Relaxed structures from a DFT study of Ge on Si's site at the 30° Shockley partial in Si (Fd-3m)

They can include metastable forms and reference structures, such as a clean host or a free molecule. Learned potentials proposed many of the starting structures, and made any amorphous part.

The defect in the dipole's cell (GeSi575), relaxed in r2SCAN:
576
Lattice="20.5541 -18.8822 0.9265 19.5229 18.8822 -0.7957 0 0 15.3992" pbc="T T T"
Si 11.994 9.026 -0.317
Si 27.567 9.824 -0.265
Si 16.5 5.888 -0.151
Si 25.383 6.67 -0.176
Si 25.362 9.019 -0.185
Si 14.233 9.809 -0.202
Si 14.259 12.177 -0.18
Si 16.55 3.532 -0.086
Si 23.226 3.53 -0.073
Si 23.173 5.882 -0.126
Si 18.726 6.667 -0.124
Si 18.707 9.024 -0.138
Si 20.931 9.806 -0.134
Si 20.94 12.162 -0.105
Si 23.159 12.948 -0.131
Si 16.502 12.952 -0.115
Si 23.194 15.305 -0.065
Si 21.018 2.74 -0.047
Si 16.564 15.312 -0.039
Si 18.805 16.106 -0.015
Si 12.379 -0.412 0.14
Si 18.914 -0.398 0.081
Si 14.551 0.389 0.067
Si 21.118 0.386 0.06
Si 12.422 -2.779 0.265
Si 25.753 -2.745 0.254
Si 28.088 -6.659 0.403
Si 10.288 -6.036 0.435
Si 10.284 -3.727 0.436
Si 30.327 -3.441 0.448
Si 30.323 -5.834 0.503
Si 8.048 -6.727 0.555
Si 5.878 -2.774 0.671
Si 32.6 -2.714 0.829
Si 5.952 -0.393 0.849
Si 3.788 0.409 0.941
Si 39.553 -0.408 1.068
Si 37.363 0.398 1.121
Si 4.064 2.764 1.163
Si 6.332 3.53 1.243
Si 32.821 -0.373 1.282
Si 6.377 5.895 1.319
Si 33.116 3.609 1.434
Si 33.134 5.948 1.48
Si 8.626 6.648 1.518
Si 28.701 6.717 1.608
Si 28.688 9.055 1.631
Si 10.876 9.841 1.578
Si 9.186 -0.625 1.716
Si 10.95 2.693 1.68
Si 30.907 2.875 1.652
Si 13.137 5.878 1.681
Si 26.505 5.898 1.737
Si 15.357 9.03 1.737
Si 24.254 9.799 1.75
Si 13.174 3.515 1.762
Si 26.547 3.546 1.789
Si 19.843 5.88 1.81
Si 15.367 6.668 1.758
Si 22.06 6.663 1.8
Si 22.038 9.016 1.787
Si 17.59 9.809 1.784
Si 24.254 12.148 1.775
Si 17.607 12.169 1.813
Si 19.837 12.953 1.829
Si 28.83 -0.376 1.943
Si 24.477 0.391 1.939
Si 17.679 2.743 1.862
Si 24.35 2.745 1.852
Si 19.897 3.526 1.867
Si 19.889 15.31 1.902
Si 22.114 16.106 1.884
Si 15.596 -0.401 2.041
Si 22.272 -0.4 1.976
Si 11.246 0.367 2.036
Si 17.801 0.391 2.003
Si 17.965 -16.115 2.096
Si 20.191 -15.319 2.079
Si 20.176 -3.535 2.112
Si 15.725 -2.754 2.127
Si 22.393 -2.753 2.118
Si 20.24 -12.962 2.15
Si 15.822 -12.157 2.204
Si 22.47 -12.178 2.167
Si 15.822 -9.808 2.229
Si 22.487 -9.819 2.196
Si 18.038 -9.026 2.192
Si 24.719 -9.04 2.243
Si 18.015 -6.673 2.179
Si 24.708 -6.677 2.222
Si 13.57 -5.906 2.242
Si 20.232 -5.89 2.169
Si 13.527 -3.553 2.192
Si 26.901 -3.525 2.219
Si 11.388 -9.065 2.348
Si 26.94 -5.889 2.3
Si 9.17 -2.885 2.327
Si 29.125 -2.703 2.302
Si 30.891 0.615 2.263
Si 29.201 -9.851 2.402
Si 11.375 -6.727 2.371
Si 31.45 -6.657 2.462
Si 6.943 -5.957 2.5
Si 6.962 -3.619 2.546
Si 33.7 -5.904 2.661
Si 33.745 -3.539 2.737
Si 7.257 0.365 2.697
Si 36.014 -2.773 2.817
Si 2.717 -0.407 2.86
Si 0.527 0.399 2.913
Si 36.29 -0.418 3.039
Si 34.126 0.383 3.131
Si 7.477 2.706 3.151
Si 34.2 2.764 3.309
Si 32.028 6.717 3.424
Si 9.748 3.433 3.536
Si 29.792 3.718 3.543
Si 9.753 5.825 3.477
Si 29.788 6.026 3.544
Si 11.993 9.031 3.532
Si 11.988 6.649 3.577
Si 14.231 9.815 3.65
Si 27.582 9.81 3.584
Si 14.318 2.735 3.728
Si 27.653 2.77 3.714
Si 16.495 5.883 3.699
Si 23.182 5.882 3.722
Si 18.721 6.665 3.727
Si 25.392 6.675 3.671
Si 18.707 9.022 3.711
Si 25.368 9.025 3.664
Si 20.931 9.807 3.715
Si 14.252 12.184 3.675
Si 20.946 12.164 3.743
Si 16.495 12.955 3.741
Si 23.168 12.95 3.716
Si 27.696 0.403 3.84
Si 21.026 2.742 3.801
Si 16.543 3.525 3.766
Si 23.234 3.528 3.775
Si 16.548 15.314 3.818
Si 23.217 15.308 3.779
Si 18.788 16.106 3.84
Si 18.955 -0.396 3.919
Si 25.524 -0.398 3.912
Si 14.439 0.385 3.948
Si 21.16 0.389 3.898
Si 21.276 -16.115 3.996
Si 16.884 -15.314 4.045
Si 23.518 -15.321 4.021
Si 19.054 -2.75 4.026
Si 12.226 -0.429 4.047
Si 16.918 -12.958 4.111
Si 23.576 -12.962 4.095
Si 19.137 -12.172 4.085
Si 19.145 -9.815 4.114
Si 21.369 -9.033 4.118
Si 21.35 -6.677 4.103
Si 16.903 -5.892 4.105
Si 23.575 -5.897 4.131
Si 16.847 -3.54 4.052
Si 23.523 -3.541 4.065
Si 12.415 -2.775 4.123
Si 25.743 -2.746 4.105
Si 25.818 -12.187 4.161
Si 12.509 -9.834 4.244
Si 25.844 -9.819 4.182
Si 14.713 -9.029 4.164
Si 14.693 -6.68 4.155
Si 28.084 -9.039 4.299
Si 28.092 -6.659 4.251
Si 10.245 -5.915 4.292
Si 30.331 -5.84 4.349
Si 10.225 -3.555 4.299
Si 30.344 -3.451 4.285
Si 8.046 -6.726 4.407
Si 5.919 -2.792 4.513
Si 6.132 -0.43 4.636
Si 32.629 -2.733 4.659
Si 3.925 0.391 4.745
Si 30.935 0.612 4.718
Si 32.986 -0.403 5.028
Si 39.493 -0.408 4.958
Si 37.3 0.396 5.023
Si 4.084 2.756 5.002
Si 6.346 3.52 5.077
Si 6.385 5.888 5.16
Si 33.133 3.613 5.254
Si 33.14 5.95 5.324
Si 30.933 2.865 5.373
Si 8.631 6.646 5.363
Si 10.875 9.842 5.429
Si 10.922 2.68 5.544
Si 13.127 5.867 5.532
Si 28.697 6.722 5.507
Si 28.688 9.058 5.505
Si 13.158 3.5 5.615
Si 26.54 3.549 5.637
Si 26.499 5.901 5.593
Si 15.361 6.66 5.608
Si 22.062 6.663 5.646
Si 15.356 9.024 5.584
Si 22.038 9.016 5.636
Si 17.59 9.804 5.632
Si 24.253 9.797 5.6
Si 24.25 12.145 5.629
Si 28.987 -0.357 5.692
Si 17.684 2.745 5.708
Si 24.344 2.746 5.709
Si 19.9 3.527 5.714
Si 19.845 5.881 5.657
Si 17.612 12.164 5.659
Si 19.842 12.951 5.675
Si 19.897 15.309 5.743
Si 22.125 16.107 5.723
Si 15.632 -0.401 5.846
Si 17.827 0.392 5.824
Si 24.442 0.392 5.833
Si 20.183 -15.318 5.936
Si 22.246 -0.401 5.855
Si 17.954 -16.116 5.955
Si 20.236 -12.961 6.003
Si 15.827 -12.155 6.05
Si 22.466 -12.173 6.02
Si 22.487 -9.814 6.047
Si 18.039 -9.025 6.044
Si 18.013 -6.673 6.033
Si 20.23 -5.891 6.022
Si 13.533 -3.557 6.04
Si 20.173 -3.537 5.964
Si 15.73 -2.755 5.969
Si 22.388 -2.754 5.969
Si 11.089 0.348 5.987
Si 15.823 -9.806 6.079
Si 24.721 -9.033 6.095
Si 24.715 -6.67 6.071
Si 13.576 -5.909 6.085
Si 26.949 -5.878 6.146
Si 26.917 -3.51 6.063
Si 29.154 -2.689 6.13
Si 11.388 -9.068 6.174
Si 11.379 -6.732 6.172
Si 29.202 -9.853 6.25
Si 31.445 -6.656 6.317
Si 9.144 -2.874 6.306
Si 6.937 -5.96 6.354
Si 6.944 -3.623 6.425
Si 33.691 -5.897 6.521
Si 33.731 -3.528 6.604
Si 35.994 -2.765 6.678
Si 2.779 -0.405 6.656
Si 0.586 0.398 6.721
Si 7.091 0.394 6.651
Si 36.153 -0.401 6.935
Si 9.141 -0.622 6.961
Si 33.945 0.421 7.043
Si 7.448 2.724 7.021
Si 34.159 2.783 7.166
Si 9.746 5.829 7.33
Si 32.03 6.717 7.272
Si 9.732 3.441 7.392
Si 29.851 3.545 7.379
Si 29.832 5.906 7.386
Si 11.985 6.647 7.427
Si 11.994 9.026 7.378
Si 27.567 9.824 7.435
Si 16.5 5.888 7.548
Si 25.383 6.671 7.524
Si 25.362 9.019 7.515
Si 14.233 9.81 7.497
Si 14.259 12.178 7.519
Si 27.846 0.426 7.628
Si 14.331 2.736 7.574
Si 27.659 2.77 7.554
Si 16.55 3.532 7.614
Si 23.226 3.53 7.627
Si 23.173 5.882 7.574
Si 18.726 6.667 7.576
Si 18.707 9.024 7.561
Si 20.931 9.806 7.565
Si 20.94 12.162 7.595
Si 23.159 12.948 7.568
Si 16.502 12.953 7.584
Si 23.194 15.305 7.634
Si 25.635 -0.394 7.73
Si 21.019 2.74 7.652
Si 16.564 15.312 7.656
Si 18.805 16.106 7.682
Si 21.29 -16.115 7.839
Si 12.379 -0.412 7.839
Si 18.914 -0.398 7.781
Si 14.551 0.389 7.767
Si 21.118 0.386 7.76
Si 16.862 -15.318 7.899
Si 23.53 -15.324 7.861
Si 23.582 -12.964 7.939
Si 19.131 -12.174 7.937
Si 16.84 -3.538 7.904
Si 23.528 -3.535 7.91
Si 19.048 -2.751 7.878
Si 25.752 -2.745 7.947
Si 16.909 -12.96 7.963
Si 25.824 -12.193 8.005
Si 19.146 -9.817 7.964
Si 25.845 -9.824 8.03
Si 14.708 -9.033 8.015
Si 21.37 -9.032 7.969
Si 14.682 -6.683 8.008
Si 21.355 -6.675 7.952
Si 16.893 -5.891 7.957
Si 23.581 -5.893 7.979
Si 12.422 -2.779 7.965
Si 12.494 -9.819 8.094
Si 28.084 -9.041 8.147
Si 28.088 -6.659 8.101
Si 10.288 -6.036 8.135
Si 10.284 -3.727 8.136
Si 30.33 -3.442 8.134
Si 30.323 -5.835 8.203
Si 8.048 -6.727 8.255
Si 5.878 -2.774 8.37
Si 32.6 -2.714 8.531
Si 5.952 -0.393 8.548
Si 3.788 0.409 8.64
Si 39.553 -0.408 8.766
Si 37.362 0.398 8.819
Si 4.064 2.764 8.862
Si 6.332 3.53 8.943
Si 32.821 -0.373 8.983
Si 6.377 5.894 9.018
Si 33.115 3.609 9.132
Si 33.134 5.948 9.179
Si 8.626 6.647 9.217
Si 28.701 6.717 9.308
Si 28.688 9.055 9.331
Si 10.878 9.835 9.275
Si 9.186 -0.625 9.416
Si 10.95 2.693 9.379
Si 30.906 2.874 9.352
Si 13.136 5.879 9.379
Si 26.505 5.897 9.437
Si 15.357 9.03 9.436
Si 24.254 9.799 9.45
Si 13.174 3.516 9.461
Si 26.548 3.544 9.487
Si 19.843 5.88 9.51
Si 15.367 6.668 9.458
Si 22.06 6.663 9.5
Si 22.038 9.016 9.487
Si 17.59 9.809 9.483
Si 24.254 12.147 9.475
Si 17.607 12.169 9.512
Si 19.837 12.953 9.529
Si 28.825 -0.367 9.636
Si 24.478 0.391 9.638
Si 17.679 2.744 9.562
Si 24.35 2.745 9.551
Si 19.897 3.526 9.567
Si 19.888 15.31 9.601
Si 22.114 16.106 9.583
Si 15.596 -0.4 9.741
Si 22.273 -0.4 9.676
Si 11.246 0.367 9.736
Si 17.802 0.391 9.703
Si 17.965 -16.115 9.795
Si 20.19 -15.319 9.778
Si 20.24 -12.962 9.85
Si 20.178 -3.535 9.812
Si 15.725 -2.754 9.827
Si 22.395 -2.753 9.816
Si 15.822 -12.157 9.904
Si 22.47 -12.179 9.867
Si 15.822 -9.808 9.929
Si 22.486 -9.819 9.896
Si 18.038 -9.026 9.892
Si 24.719 -9.04 9.943
Si 18.016 -6.673 9.879
Si 24.708 -6.678 9.921
Si 13.571 -5.906 9.942
Si 20.233 -5.89 9.869
Si 13.527 -3.553 9.892
Si 26.893 -3.526 9.913
Si 11.388 -9.065 10.048
Si 26.94 -5.89 9.999
Si 9.17 -2.885 10.027
Si 29.106 -2.692 9.966
Si 30.89 0.614 9.963
Si 29.201 -9.852 10.101
Si 11.375 -6.728 10.07
Si 31.454 -6.666 10.158
Si 6.943 -5.957 10.199
Si 6.961 -3.619 10.246
Si 33.701 -5.904 10.362
Si 33.754 -3.539 10.433
Si 7.256 0.365 10.397
Si 36.02 -2.773 10.513
Si 2.717 -0.407 10.559
Si 0.526 0.398 10.612
Si 36.292 -0.418 10.738
Si 34.128 0.387 10.828
Si 7.477 2.706 10.85
Si 34.201 2.767 11.007
Si 32.028 6.716 11.124
Si 9.748 3.433 11.235
Si 29.793 3.716 11.244
Si 9.753 5.825 11.176
Si 29.788 6.025 11.244
Si 11.993 9.029 11.232
Si 11.988 6.648 11.277
Si 14.231 9.814 11.35
Si 27.582 9.809 11.284
Si 14.317 2.736 11.427
Si 27.653 2.77 11.414
Si 16.494 5.884 11.399
Si 23.183 5.882 11.422
Si 18.721 6.665 11.427
Si 25.393 6.674 11.37
Si 18.706 9.023 11.41
Si 25.368 9.023 11.364
Si 20.931 9.807 11.415
Si 14.254 12.183 11.375
Si 20.945 12.164 11.442
Si 16.496 12.955 11.44
Si 23.168 12.95 11.416
Si 27.696 0.403 11.54
Si 21.027 2.742 11.5
Si 16.543 3.526 11.466
Si 23.235 3.528 11.474
Si 16.549 15.314 11.518
Si 23.216 15.308 11.479
Si 18.789 16.106 11.54
Si 18.956 -0.396 11.618
Si 25.523 -0.398 11.612
Si 14.438 0.386 11.648
Si 21.161 0.389 11.598
Si 21.275 -16.116 11.696
Si 16.885 -15.313 11.744
Si 23.517 -15.323 11.721
Si 19.056 -2.75 11.726
Si 12.226 -0.429 11.746
Si 16.918 -12.957 11.81
Si 23.574 -12.964 11.795
Si 19.138 -12.172 11.784
Si 19.146 -9.815 11.813
Si 21.369 -9.033 11.817
Si 21.35 -6.676 11.802
Si 16.903 -5.892 11.804
Si 23.576 -5.897 11.831
Si 16.848 -3.54 11.751
Si 23.525 -3.541 11.764
Si 12.415 -2.775 11.822
Si 25.744 -2.745 11.805
Si 25.816 -12.19 11.86
Si 12.509 -9.835 11.944
Si 25.841 -9.823 11.882
Si 14.714 -9.029 11.864
Si 14.693 -6.68 11.855
Si 28.081 -9.046 11.999
Si 28.087 -6.668 11.951
Si 10.245 -5.916 11.992
Si 30.331 -5.877 12.049
Si 10.225 -3.555 11.999
Ge 30.348 -3.451 11.978
Si 8.046 -6.726 12.107
Si 5.919 -2.793 12.213
Si 6.132 -0.43 12.336
Si 32.667 -2.723 12.362
Si 3.924 0.391 12.444
Si 30.936 0.609 12.418
Si 32.994 -0.394 12.729
Si 39.493 -0.408 12.657
Si 37.3 0.396 12.723
Si 4.083 2.755 12.702
Si 6.346 3.519 12.776
Si 6.385 5.887 12.859
Si 33.134 3.613 12.954
Si 33.14 5.95 13.024
Si 30.934 2.862 13.073
Si 8.631 6.645 13.063
Si 10.876 9.837 13.132
Si 10.922 2.68 13.244
Si 13.127 5.868 13.233
Si 28.697 6.721 13.207
Si 28.688 9.058 13.205
Si 13.158 3.5 13.315
Si 26.542 3.547 13.338
Si 26.5 5.899 13.294
Si 15.361 6.66 13.308
Si 22.062 6.663 13.345
Si 15.356 9.024 13.284
Si 22.037 9.016 13.335
Si 17.589 9.805 13.332
Si 24.253 9.796 13.299
Si 24.25 12.145 13.329
Si 28.984 -0.352 13.397
Si 17.684 2.745 13.408
Si 24.344 2.745 13.409
Si 19.9 3.527 13.414
Si 19.845 5.881 13.357
Si 17.612 12.164 13.359
Si 19.842 12.951 13.375
Si 19.896 15.309 13.444
Si 22.124 16.107 13.423
Si 15.632 -0.401 13.545
Si 17.828 0.392 13.523
Si 24.443 0.391 13.533
Si 20.183 -15.318 13.635
Si 22.247 -0.402 13.555
Si 17.955 -16.116 13.655
Si 20.236 -12.961 13.703
Si 15.827 -12.155 13.749
Si 22.466 -12.174 13.72
Si 22.487 -9.814 13.747
Si 18.039 -9.025 13.743
Si 18.014 -6.673 13.732
Si 20.231 -5.891 13.721
Si 13.534 -3.557 13.74
Si 20.175 -3.537 13.664
Si 15.731 -2.755 13.669
Si 22.39 -2.754 13.67
Si 11.089 0.348 13.686
Si 15.823 -9.806 13.779
Si 24.721 -9.034 13.795
Si 24.715 -6.67 13.771
Si 13.576 -5.909 13.784
Si 26.95 -5.879 13.846
Si 26.912 -3.51 13.767
Si 11.388 -9.068 13.873
Si 11.379 -6.732 13.871
Si 29.139 -2.677 13.857
Si 29.201 -9.855 13.951
Si 31.448 -6.664 14.02
Si 9.143 -2.874 14.005
Si 6.936 -5.96 14.054
Si 6.943 -3.623 14.124
Si 33.692 -5.899 14.22
Si 33.74 -3.53 14.309
Si 36.001 -2.765 14.381
Si 2.779 -0.406 14.356
Si 0.586 0.398 14.422
Si 7.091 0.394 14.35
Si 36.155 -0.4 14.635
Si 9.141 -0.622 14.66
Si 33.949 0.425 14.745
Si 7.448 2.724 14.721
Si 34.16 2.785 14.867
Si 9.746 5.829 15.031
Si 32.031 6.716 14.972
Si 9.732 3.441 15.092
Si 29.851 3.544 15.079
Si 29.832 5.905 15.086
Si 11.985 6.647 15.129
Si 27.847 0.425 15.335
Si 14.331 2.736 15.273
Si 27.659 2.769 15.258
Si 25.635 -0.395 15.431
Si 21.29 -16.116 15.539
Si 16.863 -15.317 15.599
Si 23.53 -15.324 15.561
Si 23.581 -12.964 15.638
Si 19.132 -12.173 15.636
Si 16.84 -3.538 15.603
Si 23.528 -3.535 15.614
Si 19.048 -2.751 15.578
Si 16.91 -12.959 15.663
Si 25.824 -12.193 15.704
Si 19.146 -9.816 15.664
Si 25.845 -9.824 15.729
Si 14.708 -9.033 15.714
Si 21.37 -9.032 15.668
Si 14.682 -6.683 15.708
Si 21.354 -6.675 15.652
Si 16.893 -5.892 15.656
Si 23.581 -5.893 15.68
Si 12.494 -9.82 15.794
Si 28.084 -9.041 15.847
